Relaxed crystal structures

Co32B31Cl (Pm), no spin, relaxed in r2SCAN:
{"group": "Pm", "cell": {"a": 10.444, "b": 6.083, "c": 7.769, "beta": 90.17}, "sites": [["Cl", "1a", 0.0196, 0, 0.3275], ["B", "1a", 0.5162, 0, 0.3127], ["B", "1a", 0.0152, 0, 0.8158], ["B", "1a", 0.5157, 0, 0.8131], ["B", "1a", 0.2756, 0, 0.4363], ["B", "1a", 0.7602, 0, 0.4423], ["B", "1a", 0.2676, 0, 0.9371], ["B", "1a", 0.7627, 0, 0.9365], ["B", "1b", 0.0161, 0.5, 0.3134], ["B", "1b", 0.5169, 0.5, 0.3125], ["B", "1b", 0.0177, 0.5, 0.8095], ["B", "1b", 0.5154, 0.5, 0.8133], ["B", "1b", 0.2711, 0.5, 0.437], ["B", "1b", 0.7603, 0.5, 0.4406], ["B", "1b", 0.2699, 0.5, 0.9353], ["B", "1b", 0.7612, 0.5, 0.9362], ["B", "2c", 0.2375, 0.2497, 0.0593], ["B", "2c", 0.7291, 0.2492, 0.0624], ["B", "2c", 0.2393, 0.2511, 0.5622], ["B", "2c", 0.7289, 0.2496, 0.5657], ["B", "2c", 0.4843, 0.2498, 0.1875], ["B", "2c", 0.9774, 0.2837, 0.1682], ["B", "2c", 0.4842, 0.2503, 0.6888], ["B", "2c", 0.9834, 0.2528, 0.691], ["Co", "1a", 0.0889, 0, 0.0604], ["Co", "1a", 0.5869, 0, 0.0636], ["Co", "1a", 0.0971, 0, 0.5699], ["Co", "1a", 0.5866, 0, 0.5647], ["Co", "1a", 0.3403, 0, 0.1872], ["Co", "1a", 0.8311, 0, 0.1836], ["Co", "1a", 0.3401, 0, 0.6867], ["Co", "1a", 0.8389, 0, 0.688], ["Co", "1b", 0.0932, 0.5, 0.0537], ["Co", "1b", 0.5872, 0.5, 0.0635], ["Co", "1b", 0.0919, 0.5, 0.5611], ["Co", "1b", 0.5875, 0.5, 0.5648], ["Co", "1b", 0.3424, 0.5, 0.1853], ["Co", "1b", 0.8308, 0.5, 0.1863], ["Co", "1b", 0.3396, 0.5, 0.6868], ["Co", "1b", 0.8374, 0.5, 0.6895], ["Co", "2c", 0.1678, 0.26, 0.3096], ["Co", "2c", 0.6591, 0.2491, 0.315], ["Co", "2c", 0.1634, 0.2486, 0.8121], ["Co", "2c", 0.6599, 0.2492, 0.8135], ["Co", "2c", 0.4143, 0.2511, 0.4372], ["Co", "2c", 0.9036, 0.2592, 0.4434], ["Co", "2c", 0.4118, 0.2492, 0.9363], ["Co", "2c", 0.9071, 0.2513, 0.9373]]}

Co32CuB31 (Pm), no spin, relaxed in r2SCAN:
{"group": "Pm", "cell": {"a": 10.26, "b": 6.127, "c": 7.823, "beta": 90.21}, "sites": [["Cu", "1a", 0.0192, 0, 0.3252], ["B", "1a", 0.5156, 0, 0.3123], ["B", "1a", 0.0169, 0, 0.8187], ["B", "1a", 0.5156, 0, 0.8112], ["B", "1a", 0.2581, 0, 0.4317], ["B", "1a", 0.7718, 0, 0.4369], ["B", "1a", 0.2683, 0, 0.9343], ["B", "1a", 0.764, 0, 0.9346], ["B", "1b", 0.0189, 0.5, 0.3134], ["B", "1b", 0.517, 0.5, 0.3135], ["B", "1b", 0.0152, 0.5, 0.8129], ["B", "1b", 0.5162, 0.5, 0.8136], ["B", "1b", 0.2728, 0.5, 0.4406], ["B", "1b", 0.7599, 0.5, 0.4401], ["B", "1b", 0.2683, 0.5, 0.9375], ["B", "1b", 0.7642, 0.5, 0.9392], ["B", "2c", 0.2353, 0.2512, 0.0603], ["B", "2c", 0.7315, 0.25, 0.0623], ["B", "2c", 0.2354, 0.2496, 0.5628], ["B", "2c", 0.7294, 0.2499, 0.5655], ["B", "2c", 0.4839, 0.2491, 0.1876], ["B", "2c", 0.9843, 0.2591, 0.1825], ["B", "2c", 0.483, 0.2484, 0.6875], ["B", "2c", 0.9832, 0.2541, 0.6909], ["Co", "1a", 0.095, 0, 0.0497], ["Co", "1a", 0.5871, 0, 0.0643], ["Co", "1a", 0.0944, 0, 0.5879], ["Co", "1a", 0.5903, 0, 0.5634], ["Co", "1a", 0.3376, 0, 0.1849], ["Co", "1a", 0.8252, 0, 0.1803], ["Co", "1a", 0.3381, 0, 0.6847], ["Co", "1a", 0.8427, 0, 0.6847], ["Co", "1b", 0.0876, 0.5, 0.0603], ["Co", "1b", 0.5883, 0.5, 0.0643], ["Co", "1b", 0.0919, 0.5, 0.5653], ["Co", "1b", 0.5864, 0.5, 0.5659], ["Co", "1b", 0.3452, 0.5, 0.1822], ["Co", "1b", 0.8394, 0.5, 0.1842], ["Co", "1b", 0.3412, 0.5, 0.6861], ["Co", "1b", 0.8345, 0.5, 0.695], ["Co", "2c", 0.1717, 0.2723, 0.3108], ["Co", "2c", 0.6599, 0.2501, 0.3158], ["Co", "2c", 0.1631, 0.2571, 0.8144], ["Co", "2c", 0.66, 0.2484, 0.814], ["Co", "2c", 0.4127, 0.2481, 0.4356], ["Co", "2c", 0.9019, 0.2739, 0.446], ["Co", "2c", 0.4124, 0.2485, 0.9353], ["Co", "2c", 0.9093, 0.2482, 0.9378]]}

Co32NiB31 (Pm), no spin, relaxed in r2SCAN:
{"group": "Pm", "cell": {"a": 10.272, "b": 6.116, "c": 7.821, "beta": 90.42}, "sites": [["Ni", "1a", 0.0217, 0, 0.3215], ["B", "1a", 0.5152, 0, 0.3126], ["B", "1a", 0.0163, 0, 0.8192], ["B", "1a", 0.5153, 0, 0.811], ["B", "1a", 0.2537, 0, 0.4292], ["B", "1a", 0.7711, 0, 0.4383], ["B", "1a", 0.2699, 0, 0.9328], ["B", "1a", 0.764, 0, 0.9359], ["B", "1b", 0.0189, 0.5, 0.3144], ["B", "1b", 0.5172, 0.5, 0.314], ["B", "1b", 0.0151, 0.5, 0.8133], ["B", "1b", 0.5162, 0.5, 0.8134], ["B", "1b", 0.2735, 0.5, 0.4409], ["B", "1b", 0.7604, 0.5, 0.4407], ["B", "1b", 0.2683, 0.5, 0.9365], ["B", "1b", 0.7645, 0.5, 0.9401], ["B", "2c", 0.2363, 0.2524, 0.0586], ["B", "2c", 0.7313, 0.2503, 0.0634], ["B", "2c", 0.2345, 0.2488, 0.5615], ["B", "2c", 0.7293, 0.25, 0.5663], ["B", "2c", 0.4839, 0.2489, 0.1879], ["B", "2c", 0.9847, 0.2559, 0.1855], ["B", "2c", 0.4829, 0.2485, 0.6871], ["B", "2c", 0.9827, 0.2542, 0.6925], ["Co", "1a", 0.0975, 0, 0.0488], ["Co", "1a", 0.5878, 0, 0.0653], ["Co", "1a", 0.0905, 0, 0.5866], ["Co", "1a", 0.5899, 0, 0.5637], ["Co", "1a", 0.3372, 0, 0.1842], ["Co", "1a", 0.825, 0, 0.1831], ["Co", "1a", 0.3372, 0, 0.6834], ["Co", "1a", 0.8418, 0, 0.6863], ["Co", "1b", 0.087, 0.5, 0.0597], ["Co", "1b", 0.5886, 0.5, 0.0647], ["Co", "1b", 0.0917, 0.5, 0.5648], ["Co", "1b", 0.5864, 0.5, 0.5663], ["Co", "1b", 0.3463, 0.5, 0.1815], ["Co", "1b", 0.8404, 0.5, 0.186], ["Co", "1b", 0.3408, 0.5, 0.6858], ["Co", "1b", 0.834, 0.5, 0.6951], ["Co", "2c", 0.1724, 0.2753, 0.308], ["Co", "2c", 0.6598, 0.2504, 0.3166], ["Co", "2c", 0.1632, 0.256, 0.8134], ["Co", "2c", 0.66, 0.2482, 0.8147], ["Co", "2c", 0.4123, 0.2479, 0.4355], ["Co", "2c", 0.902, 0.2697, 0.4476], ["Co", "2c", 0.413, 0.2484, 0.9347], ["Co", "2c", 0.9089, 0.2474, 0.9398]]}

CoB (Pnma), relaxed in BEEF-vdW:
{"group": "Pnma", "cell": {"a": 5.191, "b": 3.059, "c": 3.932}, "sites": [["Co", "4c", 0.1769, 0.25, 0.1265], ["B", "4c", 0.0321, 0.25, 0.6231]]}
